Relaxed structures: P42/mnm SnO2(101) on R-3m Sb2Te3(0001)

4 cells of SnO2(101) on 7 of Sb2Te3(0001), with [12-1] along [41-50]; the film is strained by +3.2% and −1.2% in the plane and −0.8% along its normal. The learned potential PET-MAD placed the film on the substrate, for up to three pairs of terminations. DFT then relaxed up to 6 Å on each side of the interface, with the rest of the substrate held and the rest of the film rigid, and the same atoms of each slab alone.

The strained slab of P42/mnm SnO2(101) alone (112 O and 56 Sn atoms), relaxed in r2SCAN+rVV10:
168
Lattice="-2.141 11.1251 0 -8.5641 -7.4168 0 0 0 30.72" pbc="T T F"
O -4.441 -3.663 6.669
O -9.372 -2.294 6.67
O -7.652 0.046 6.669
O -0.158 0.047 6.67
O -5.09 1.413 6.67
O -3.37 3.755 6.67
O -8.301 5.122 6.67
O -4.019 8.831 6.67
Sn -7.972 -5.764 7.516
Sn -3.69 -2.057 7.516
Sn -7.674 -1.781 7.515
Sn -6.902 1.652 7.516
Sn -3.393 1.927 7.516
Sn -2.619 5.361 7.516
Sn -6.604 5.636 7.516
Sn -2.322 9.344 7.515
O -7.412 -3.813 8.185
O -5.664 -1.506 8.185
O -3.132 -0.106 8.185
O -8.875 2.203 8.185
O -1.382 2.202 8.185
O -6.343 3.603 8.185
O -4.593 5.91 8.185
O -2.06 7.312 8.185
O -7.33 -6.205 9.385
O -3.048 -2.497 9.384
O -8.019 -1.082 9.383
O -6.259 1.212 9.384
O -3.737 2.626 9.383
O -1.977 4.92 9.385
O -6.949 6.335 9.383
O -2.667 10.043 9.383
Sn -6.696 -4.377 10.089
Sn -6.12 -0.716 10.09
Sn -2.414 -0.669 10.089
Sn -9.331 2.992 10.09
Sn -5.625 3.04 10.089
Sn -1.838 2.992 10.09
Sn -5.049 6.7 10.09
Sn -1.343 6.748 10.089
O -8.551 -4.016 10.884
O -6.025 -2.604 10.882
O -4.269 -0.307 10.883
O -9.237 1.104 10.882
O -1.743 1.104 10.882
O -7.48 3.401 10.884
O -4.955 4.813 10.882
O -3.198 7.11 10.884
O -5.957 -5.018 11.925
O -9.168 -1.31 11.925
O -1.675 -1.31 11.925
O -6.651 0.096 11.928
O -4.886 2.399 11.925
O -9.862 3.804 11.928
O -2.369 3.804 11.928
O -5.58 7.513 11.928
Sn -9.069 -3.226 12.723
Sn -5.321 -3.227 12.723
Sn -8.533 0.482 12.723
Sn -4.786 0.482 12.723
Sn -1.039 0.482 12.723
Sn -7.998 4.191 12.723
Sn -4.251 4.19 12.723
Sn -3.716 7.899 12.723
O -8.967 -5.144 13.52
O -7.203 -2.84 13.518
O -4.685 -1.435 13.52
O -2.921 0.868 13.518
O -7.896 2.273 13.52
O -6.133 4.577 13.518
O -3.614 5.982 13.52
O -1.851 8.285 13.518
O -4.618 -3.859 14.561
O -7.83 -0.15 14.561
O -0.336 -0.15 14.561
O -5.312 1.255 14.565
O -3.548 3.558 14.561
O -8.524 4.964 14.565
O -1.03 4.964 14.565
O -4.242 8.672 14.565
Sn -8.265 -5.776 15.359
Sn -7.73 -2.067 15.36
Sn -3.983 -2.067 15.359
Sn -7.194 1.641 15.359
Sn -3.448 1.642 15.36
Sn -2.912 5.349 15.359
Sn -6.659 5.35 15.36
Sn -2.377 9.059 15.36
O -7.628 -3.984 16.156
O -5.864 -1.681 16.154
O -3.346 -0.276 16.156
O -9.076 2.028 16.154
O -1.582 2.028 16.154
O -6.558 3.433 16.156
O -4.794 5.736 16.154
O -2.276 7.141 16.156
O -7.561 -6.408 17.198
O -3.279 -2.699 17.198
O -8.255 -1.293 17.201
O -6.491 1.009 17.198
O -3.973 2.415 17.201
O -2.209 4.718 17.198
O -7.185 6.123 17.201
O -2.903 9.832 17.201
Sn -6.926 -4.616 17.995
Sn -6.391 -0.907 17.996
Sn -2.644 -0.908 17.995
Sn -9.602 2.801 17.996
Sn -5.855 2.8 17.995
Sn -2.109 2.801 17.996
Sn -5.321 6.51 17.996
Sn -1.573 6.509 17.995
O -8.808 -4.23 18.791
O -6.289 -2.825 18.792
O -4.526 -0.521 18.791
O -9.501 0.884 18.792
O -2.007 0.884 18.792
O -7.737 3.187 18.791
O -5.219 4.592 18.792
O -3.455 6.895 18.791
O -6.222 -5.236 19.835
O -9.434 -1.528 19.835
O -1.94 -1.528 19.835
O -6.906 -0.117 19.833
O -5.151 2.181 19.835
O -10.117 3.591 19.833
O -2.624 3.591 19.833
O -5.835 7.299 19.833
Sn -5.551 -3.466 20.633
Sn -8.763 0.242 20.633
Sn -1.269 0.242 20.633
Sn -5.058 0.291 20.633
Sn -8.269 4 20.633
Sn -4.481 3.951 20.633
Sn -0.776 4 20.633
Sn -3.987 7.708 20.633
O -7.442 -3.047 21.331
O -4.917 -1.64 21.331
O -3.16 0.661 21.331
O -8.128 2.069 21.331
O -0.634 2.069 21.331
O -6.372 4.369 21.331
O -3.846 5.777 21.331
O -2.09 8.078 21.331
O -4.833 -4.025 22.537
O -8.045 -0.317 22.537
O -0.551 -0.317 22.537
O -5.51 1.085 22.535
O -3.763 3.392 22.537
O -8.722 4.794 22.535
O -1.228 4.794 22.535
O -4.44 8.502 22.535
Sn -8.551 -5.781 23.206
Sn -7.777 -2.347 23.206
Sn -4.269 -2.072 23.206
Sn -3.495 1.361 23.206
Sn -7.48 1.636 23.206
Sn -6.707 5.07 23.206
Sn -3.198 5.344 23.206
Sn -2.425 8.778 23.206
O -7.797 -4.175 24.057
O -6.081 -1.826 24.056
O -3.515 -0.466 24.057
O -9.293 1.882 24.056
O -1.799 1.882 24.056
O -6.727 3.242 24.057
O -5.011 5.591 24.056
O -2.445 6.95 24.057
